Relaxed point defects in MgCdTe2 (P-4m2)

Each is one defect in a periodic cell, named by the atoms that it adds and removes. Nearby atoms may have rearranged, and its site needn't be the most stable one. Unless it was free, the lattice is the bulk crystal's, which may come from another functional.

Li in place of one Cd atom (Cd11LiMg12Te24, charge +1), loosely relaxed in r2SCAN+rVV10:
48
Lattice="-4.5888 -9.1775 -6.4538 4.5888 -9.1775 6.4538 -9.1775 4.5888 6.4538" pbc="T T T"
Cd -2.248 -11.504 -3.105
Cd -7.404 -6.841 -2.769
Li -2.261 -6.865 -2.648
Te -2.2 -13.829 -1.498
Te -6.878 -9.236 -1.516
Te -2.258 -9.228 -1.507
Te -2.282 -4.51 -1.483
Te -6.935 -4.463 -1.446
Mg -13.583 -4.658 -0.065
Mg -9.392 -4.574 -0.103
Mg -4.551 -13.724 -0.037
Mg -9.207 -9.163 0.043
Mg -4.52 -9.189 0.017
Mg -4.546 -4.581 0.029
Mg -0.053 -9.223 0.101
Mg -0.063 -4.567 0.112
Te 0.885 -16.064 1.404
Te -10.042 -2.26 1.39
Te -4.528 -6.874 1.546
Te -9.264 -6.815 1.509
Te -4.589 -11.481 1.565
Te 0.017 -6.9 1.627
Te -4.64 -2.279 1.602
Te 0.071 -2.257 1.649
Te 0.064 -11.524 1.651
Cd -6.898 -6.762 3.002
Cd -6.937 -11.478 3.112
Cd -2.293 -11.449 3.178
Cd -2.276 -2.313 3.181
Cd 2.354 -11.45 3.316
Cd -2.279 -6.907 3.266
Cd 2.313 -6.9 3.257
Cd -6.461 -2.285 3.679
Te -6.907 -13.876 4.597
Te -6.927 -9.08 4.588
Te -2.314 -9.216 4.924
Te -6.943 -4.678 4.913
Te -2.282 -4.585 4.877
Te -6.942 0.103 4.927
Te 2.384 -9.15 4.961
Mg -4.759 -9.16 6.257
Mg 0.033 -9.211 6.423
Mg -8.999 -9.12 6.392
Mg -4.589 -4.65 6.429
Te -4.66 -6.967 7.942
Te 0.082 -6.892 7.949
Te -4.657 -2.332 7.955
Cd -2.311 -7.005 9.443

Li in place of one Cd atom (Cd23LiMg24Te48, charge -1), relaxed in r2SCAN+rVV10:
96
Lattice="9.1775 0 -12.9075 4.5888 13.7663 -6.4538 9.1775 4.5888 12.9075" pbc="T T T"
Cd 11.489 11.481 -16.127
Te 11.468 9.18 -14.481
Te 11.476 13.777 -14.482
Te 16.058 13.839 -14.517
Mg 9.169 0.05 -12.877
Mg 9.176 4.536 -12.873
Mg 9.177 9.169 -12.897
Mg 13.766 9.166 -12.9
Mg 9.191 13.766 -12.914
Mg 13.814 13.758 -12.939
Te 9.26 2.292 -11.293
Te 9.181 6.877 -11.336
Te 13.754 6.872 -11.338
Te 9.172 11.474 -11.334
Te 13.754 11.47 -11.332
Te 18.357 16.06 -11.35
Cd 6.953 2.297 -9.73
Li 11.476 2.286 -9.672
Cd 6.894 6.882 -9.675
Cd 6.88 11.492 -9.673
Cd 11.469 11.47 -9.68
Cd 16.053 11.471 -9.688
Cd 11.466 6.814 -9.635
Te 11.468 4.511 -8.066
Te 6.888 4.587 -8.029
Te 6.878 9.186 -8.03
Te 11.465 9.176 -8.042
Te 16.062 9.177 -8.029
Te 6.882 13.764 -8.02
Te 11.472 13.766 -8.04
Te 16.065 13.77 -8.032
Mg 4.606 4.591 -6.457
Mg 9.225 4.604 -6.487
Mg 13.711 4.601 -6.489
Mg 9.178 9.193 -6.453
Mg 13.755 9.179 -6.461
Mg 13.763 13.775 -6.459
Mg 18.358 13.767 -6.451
Mg 4.588 9.192 -6.446
Mg 9.188 13.821 -6.428
Te 4.589 2.294 -4.881
Te 9.175 2.298 -4.894
Te 4.585 6.887 -4.881
Te 9.165 6.892 -4.881
Te 13.769 6.885 -4.878
Te 4.594 11.477 -4.881
Te 9.167 11.483 -4.885
Te 13.768 11.477 -4.881
Te 18.364 11.47 -4.875
Te 13.763 16.061 -4.868
Te 18.358 16.06 -4.871
Cd 11.474 2.295 -3.252
Cd 2.305 2.292 -3.211
Cd 6.899 2.296 -3.238
Cd 2.303 6.869 -3.21
Cd 6.882 6.885 -3.223
Cd 11.464 6.888 -3.232
Cd 16.06 6.883 -3.226
Cd 6.883 11.534 -3.18
Cd 11.458 11.49 -3.23
Cd 16.063 11.47 -3.225
Cd 16.056 16.061 -3.225
Te 2.298 4.59 -1.569
Te 6.881 4.591 -1.581
Te 11.471 4.586 -1.579
Te 16.061 4.583 -1.58
Te 6.874 9.178 -1.582
Te 11.468 9.187 -1.573
Te 16.066 9.183 -1.574
Te 11.465 13.778 -1.57
Te 16.059 13.766 -1.571
Mg 4.599 4.533 0.031
Mg 9.173 4.583 -0.002
Mg 13.768 4.591 0
Mg 9.165 9.177 -0.001
Mg 13.768 9.177 0.002
Mg 9.124 13.755 -0.034
Mg 13.753 13.773 -0.004
Te 4.511 2.293 1.613
Te 9.173 6.88 1.579
Te 13.77 6.884 1.584
Te 9.184 11.472 1.581
Te 13.769 11.478 1.577
Te 13.765 16.067 1.576
Cd 6.814 2.296 3.18
Cd 6.864 6.869 3.226
Cd 11.476 6.883 3.225
Cd 11.473 11.477 3.229
Cd 11.453 16.067 3.211
Te 6.877 4.581 4.883
Te 11.472 4.592 4.884
Te 11.477 9.179 4.882
Te 11.473 13.775 4.877
Mg 9.165 4.591 6.447
Mg 9.181 9.175 6.455
Te 9.187 6.883 8.033
